Relaxed crystal structures

K2V2O5 (Cc), relaxed in r2SCAN+U:
{"group": "Cc", "cell": {"a": 8.258, "b": 8.307, "c": 8.334, "beta": 92.84}, "sites": [["K", "4a", 0, 0.0132, 0], ["K", "4a", 0.0478, 0.4778, 0.5507], ["V", "4a", 0.2514, 0.2049, 0.3064], ["V", "4a", 0.3142, 0.2232, 0.7436], ["O", "4a", 0.0397, 0.2516, 0.2597], ["O", "4a", 0.2327, 0.3799, 0.8334], ["O", "4a", 0.2695, 0.0186, 0.7989], ["O", "4a", 0.2827, 0.239, 0.5236], ["O", "4a", 0.3947, 0.2846, 0.199]]}

KVO3 (C2/c), relaxed in r2SCAN+U:
{"group": "C2/c", "cell": {"a": 10.962, "b": 10.988, "c": 5.713, "beta": 99.42}, "sites": [["K", "4e", 0, 0.8999, 0.25], ["K", "4e", 0, 0.3124, 0.25], ["V", "8f", 0.2882, 0.0836, 0.2354], ["O", "8f", 0.1369, 0.0997, 0.1924], ["O", "8f", 0.3555, 0.2143, 0.3038], ["O", "8f", 0.3392, 0.0212, -0.0249]]}

KVO3 (C2/c), relaxed in PBEsol:
{"group": "C2/c", "cell": {"a": 10.919, "b": 10.975, "c": 5.751, "beta": 100.38}, "sites": [["K", "4e", 0, 0.8995, 0.25], ["K", "4e", 0, 0.3104, 0.25], ["V", "8f", 0.289, 0.0822, 0.236], ["O", "8f", 0.1365, 0.0991, 0.1886], ["O", "8f", 0.357, 0.2129, 0.3077], ["O", "8f", 0.339, 0.0221, -0.0235]]}

KAgV2O6 (C2/c), relaxed in r2SCAN+U:
{"group": "C2/c", "cell": {"a": 10.44, "b": 11.3, "c": 5.786, "beta": 106.81}, "sites": [["K", "4e", 0, 0.8952, 0.25], ["Ag", "4e", 0, 0.2601, 0.25], ["V", "8f", 0.3122, 0.0783, 0.298], ["O", "8f", 0.1479, 0.0912, 0.2165], ["O", "8f", 0.3795, 0.2101, 0.3825], ["O", "8f", 0.3595, 0.0267, 0.0408]]}

KNaV2O6 (C2/c), relaxed in r2SCAN+U:
{"group": "C2/c", "cell": {"a": 10.602, "b": 10.997, "c": 5.895, "beta": 106.95}, "sites": [["K", "4e", 0, 0.8988, 0.25], ["Na", "4e", 0, 0.2575, 0.25], ["V", "8f", 0.304, 0.0806, 0.2892], ["O", "8f", 0.1423, 0.0994, 0.207], ["O", "8f", 0.376, 0.212, 0.3666], ["O", "8f", 0.3507, 0.0182, 0.0424]]}

KNaV2O6 (C2), relaxed in r2SCAN+U:
{"group": "C2", "cell": {"a": 10.781, "b": 10.309, "c": 5.783, "beta": 104.79}, "sites": [["K", "2a", 0, 0.9, 0], ["Na", "2b", 0, 0.0958, 0.5], ["Na", "2a", 0, 0.2673, 0], ["K", "2b", 0, 0.6826, 0.5], ["V", "4c", 0.2852, 0.0796, -0.0134], ["V", "4c", 0.2934, 0.9076, 0.505], ["O", "4c", 0.1277, 0.0974, 0.8958], ["O", "4c", 0.1366, 0.898, 0.4534], ["O", "4c", 0.3487, 0.2209, 0.0645], ["O", "4c", 0.3627, 0.7664, 0.5839], ["O", "4c", 0.351, 0.0167, 0.7518], ["O", "4c", 0.3338, 0.9747, 0.2446]]}

Rb2K2V4O11 (C2), relaxed in r2SCAN+U:
{"group": "I2", "cell": {"a": 8.04, "b": 8.696, "c": 8.958, "beta": 89.55}, "sites": [["K", "4c", 0.0078, 0.345, 0.3041], ["Rb", "4c", 0.0445, 0.7873, 0.2188], ["V", "4c", 0.8337, 0.0906, 0.0562], ["V", "4c", 0.7904, 0.9838, 0.4558], ["O", "4c", 0.043, 0.1054, 0.1296], ["O", "4c", 0.7414, 0.9237, 1.0166], ["O", "4c", 0.7401, 0.0668, 0.2906], ["O", "4c", 0.7157, 0.2839, 0.0557], ["O", "4c", 0.6661, 0.0339, 0.5927], ["O", "2b", 0, 1.0392, 0.5]]}

KAgV2O6 (C2), relaxed in r2SCAN+U:
{"group": "C2", "cell": {"a": 10.849, "b": 10.538, "c": 5.732, "beta": 105.8}, "sites": [["K", "2a", 0, 0.9, 0], ["Ag", "2b", 0, 0.0975, 0.5], ["Ag", "2a", 0, 0.2578, 0], ["K", "2b", 0, 0.6921, 0.5], ["V", "4c", 0.2891, 0.0813, -0.0146], ["V", "4c", 0.3023, 0.9136, 0.5094], ["O", "4c", 0.1298, 0.0892, 0.885], ["O", "4c", 0.1463, 0.8991, 0.455], ["O", "4c", 0.3449, 0.2227, 0.0637], ["O", "4c", 0.3764, 0.7778, 0.6086], ["O", "4c", 0.3534, 0.0297, 0.7442], ["O", "4c", 0.3406, 0.9778, 0.2452]]}

KNaV2O6 (C2), relaxed in r2SCAN+U:
{"group": "C2", "cell": {"a": 10.657, "b": 10.371, "c": 5.753, "beta": 103.86}, "sites": [["K", "2a", 0, 0.9, 0], ["Na", "2b", 0, 0.0917, 0.5], ["K", "2a", 0, 0.2964, 0], ["Na", "2b", 0, 0.7152, 0.5], ["V", "4c", 0.2946, 0.0719, -0.0167], ["V", "4c", 0.2891, 0.9017, 0.4905], ["O", "4c", 0.1376, 0.0956, 0.8939], ["O", "4c", 0.1306, 0.8958, 0.451], ["O", "4c", 0.3679, 0.2044, 0.0952], ["O", "4c", 0.3519, 0.7589, 0.5594], ["O", "4c", 0.3559, 0.01, 0.7362], ["O", "4c", 0.3284, 0.9534, 0.2178]]}
